Relaxed structures: Fm-3m Ag(111) on R-3c TeO3(0001)

6 cells of Ag(111) on 2 of TeO3(0001), with [1-21] along [2-1-10]; the film is strained by −2.3% and −2.3% in the plane and +2.0% along its normal. The learned potential PET-MAD placed the film on the substrate, for up to three pairs of terminations. DFT then relaxed up to 6 Å on each side of the interface, with the rest of the substrate held and the rest of the film rigid, and the same atoms of each slab alone.

The interface (Ag30O54Te18), relaxed in r2SCAN+rVV10:
102
Lattice="2.4415 4.2288 0 -7.3246 4.2288 0 0 0 44.8" pbc="T T F"
O -3 1.966 6.618
O 0.352 1.129 6.989
O 1.716 4.545 7.186
Te -2.31 1.37 8.168
Te -5.026 5.646 8.152
O -0.688 4.101 9.023
O -5.611 4.107 9.098
O -3.275 2.679 9.239
O -3.314 5.719 9.177
O 1.573 2.761 9.283
O -0.813 1.506 9.352
Te -2.426 6.992 10.332
Te 0.011 2.85 10.427
O -1.587 2.915 11.447
O -4.025 4.127 11.412
O 0.855 4.203 11.45
O -1.706 5.593 11.425
O -4.025 7.141 11.418
O 0.746 1.42 11.465
Te -7.307 4.229 12.569
Te -2.459 4.228 12.567
O -0.877 1.299 13.654
O -3.128 2.819 13.654
O -5.761 4.339 13.654
O -0.878 4.339 13.654
O -3.319 5.528 13.654
O -5.57 7.048 13.654
Te -2.442 1.41 14.741
Te -4.883 5.638 14.741
O 0.877 1.52 15.828
O -1.564 2.709 15.828
O -4.197 4.229 15.828
O 0.686 4.229 15.828
O -1.564 5.749 15.828
O -4.005 6.938 15.828
Te -4.883 2.819 16.914
Te 0 2.819 16.914
O -0.687 1.41 18.001
O -3.319 2.929 18.001
O 1.564 2.929 18.001
O -5.761 4.119 18.001
O -0.878 4.119 18.001
O -3.128 5.638 18.001
Te 0 0 19.088
Te -2.442 4.229 19.088
O -1.755 2.819 20.175
O -4.005 4.339 20.175
O 0.878 4.339 20.175
O -6.447 5.528 20.175
O -1.564 5.528 20.175
O -4.197 7.048 20.175
Te -2.437 1.414 21.276
Te -4.89 5.632 21.267
O -0.716 4.215 22.304
O -0.866 1.519 22.389
O -3.319 2.74 22.369
O -5.595 4.23 22.395
O -3.326 5.712 22.372
O -5.735 6.931 22.376
Te -2.456 7.021 23.448
Te 0.013 2.861 23.459
O 0.834 4.13 24.541
O -1.702 5.6 24.49
O -1.555 2.918 24.579
O -4.102 4.124 24.628
O -3.988 7.11 24.618
O 0.714 1.503 24.692
Te -2.507 4.224 25.607
Te -7.217 4.249 25.716
O -2.584 2.875 26.916
O -5.704 4.423 26.93
O -2.76 5.536 26.915
Ag -1.135 5.731 28.631
Ag -3.627 7.136 28.638
Ag -1.121 2.92 28.683
Ag -3.648 4.315 28.719
Ag 1.269 4.331 28.666
Ag -6.061 5.79 28.658
Ag -1.994 1.507 31.037
Ag -4.423 2.922 31.027
Ag 0.46 2.907 31.024
Ag -1.982 4.335 31.042
Ag -4.416 5.748 31.025
Ag -6.858 4.319 31.05
Ag -0.363 1.479 33.437
Ag -2.804 2.889 33.437
Ag -5.246 4.298 33.437
Ag -0.363 4.298 33.437
Ag -2.804 5.708 33.437
Ag -5.246 7.118 33.437
Ag -1.172 2.891 35.833
Ag -3.614 4.3 35.833
Ag 1.269 4.3 35.833
Ag -6.055 5.71 35.833
Ag -1.172 5.71 35.833
Ag -3.614 7.12 35.833
Ag -1.989 1.48 38.243
Ag -4.431 2.889 38.243
Ag 0.453 2.889 38.243
Ag -6.872 4.299 38.243
Ag -1.989 4.299 38.243
Ag -4.431 5.709 38.243

The strained slab of Fm-3m Ag(111) alone (Ag30), relaxed in r2SCAN+rVV10:
30
Lattice="2.4415 4.2288 0 -7.3246 4.2288 0 0 0 23.04" pbc="T T F"
Ag -1.177 2.939 6.743
Ag -3.618 4.349 6.743
Ag 1.265 4.349 6.742
Ag -6.06 5.758 6.741
Ag -1.176 5.758 6.743
Ag -3.618 7.168 6.742
Ag -1.992 1.519 9.132
Ag -4.434 2.929 9.132
Ag 0.449 2.929 9.13
Ag -6.875 4.34 9.131
Ag -1.992 4.339 9.131
Ag -4.434 5.749 9.13
Ag -0.371 1.507 11.524
Ag -2.812 2.917 11.524
Ag -5.254 4.326 11.524
Ag -0.371 4.326 11.524
Ag -2.812 5.736 11.524
Ag -5.254 7.145 11.524
Ag -1.18 2.918 13.919
Ag -3.622 4.328 13.919
Ag 1.261 4.328 13.919
Ag -6.063 5.738 13.919
Ag -1.18 5.738 13.919
Ag -3.622 7.147 13.919
Ag -1.997 1.508 16.329
Ag -4.439 2.917 16.329
Ag 0.444 2.917 16.329
Ag -6.88 4.327 16.329
Ag -1.997 4.327 16.329
Ag -4.439 5.737 16.329

The interface (Ag30O54Te18), relaxed in r2SCAN+rVV10:
102
Lattice="2.4415 4.2288 0 -7.3246 4.2288 0 0 0 44.8" pbc="T T F"
Te -7.183 4.37 7.04
O -1.114 6.045 7.527
O -2.249 2.693 7.608
O -4.383 4.519 7.642
O 0.869 4.332 7.877
O 0.692 1.657 8.022
O -4.084 7.137 7.99
Te -4.862 5.625 9.008
Te -2.439 1.42 9.057
O -0.762 4.173 9.998
O -0.863 1.478 10.133
O -3.299 2.752 10.125
O -3.246 5.713 10.067
O -5.623 4.278 10.198
O -5.703 6.983 10.151
Te 0.024 2.825 11.225
Te -2.454 7.053 11.219
O 0.716 1.417 12.326
O -1.571 2.915 12.288
O -4.019 4.15 12.315
O 0.851 4.175 12.302
O -1.724 5.635 12.301
O -4.028 7.117 12.327
Te 0 0 13.417
Te -2.442 4.229 13.417
O -0.877 1.299 14.504
O -3.128 2.819 14.504
O -5.761 4.339 14.504
O -0.878 4.339 14.504
O -3.319 5.528 14.504
O -5.57 7.048 14.504
Te -2.442 1.41 15.591
Te -4.883 5.638 15.591
O 0.877 1.52 16.677
O -1.564 2.709 16.677
O -4.197 4.229 16.677
O 0.686 4.229 16.677
O -1.564 5.749 16.677
O -4.005 6.938 16.677
Te -4.883 2.819 17.764
Te 0 2.819 17.764
O -0.687 1.41 18.851
O -3.319 2.929 18.851
O 1.564 2.929 18.851
O -5.761 4.119 18.851
O -0.878 4.119 18.851
O -3.128 5.638 18.851
Te 0 0 19.938
Te -2.442 4.229 19.938
O -1.763 2.81 21.038
O -4.015 4.348 21.022
O 0.854 4.318 21.007
O -1.578 5.512 21.048
O -6.424 5.556 21.009
O -4.158 7.067 21.035
Te -0.007 5.618 22.141
Te -4.861 5.66 22.112
O -0.789 1.426 23.101
O -3.396 2.737 23.141
O -5.608 4.289 23.226
O -5.686 7.005 23.234
O -0.649 4.197 23.293
O -3.327 5.752 23.258
Te 0.054 2.664 24.3
Te -4.934 2.895 24.332
O -1.74 2.526 25.086
O 0.715 1.376 25.435
O -1.612 5.77 25.411
O -3.852 4.128 25.455
O -3.8 7.215 25.667
O 0.125 3.942 25.868
Te -1.985 4.076 26.102
Ag -5.009 5.763 27.01
Ag -0.394 0.341 27.137
Ag -5.207 3.065 27.893
Ag 0.057 2.931 28.279
Ag -2.614 1.704 28.395
Ag -2.907 4.626 28.558
Ag -6.068 4.94 29.683
Ag 1.364 3.451 30.627
Ag -3.694 6.22 30.624
Ag -1.088 1.966 30.675
Ag -3.751 3.313 30.7
Ag -1.163 4.733 30.697
Ag 0.43 1.925 33.023
Ag -2.011 3.334 33.023
Ag -4.453 4.744 33.023
Ag 0.43 4.744 33.023
Ag -2.011 6.153 33.023
Ag -4.453 7.563 33.023
Ag -0.379 0.517 35.419
Ag -2.821 1.926 35.419
Ag -5.262 3.336 35.419
Ag -0.379 3.336 35.419
Ag -2.821 4.746 35.419
Ag -5.262 6.155 35.419
Ag -1.196 1.925 37.829
Ag -3.638 3.335 37.829
Ag 1.245 3.335 37.829
Ag -6.079 4.745 37.829
Ag -1.196 4.744 37.829
Ag -3.638 6.154 37.829
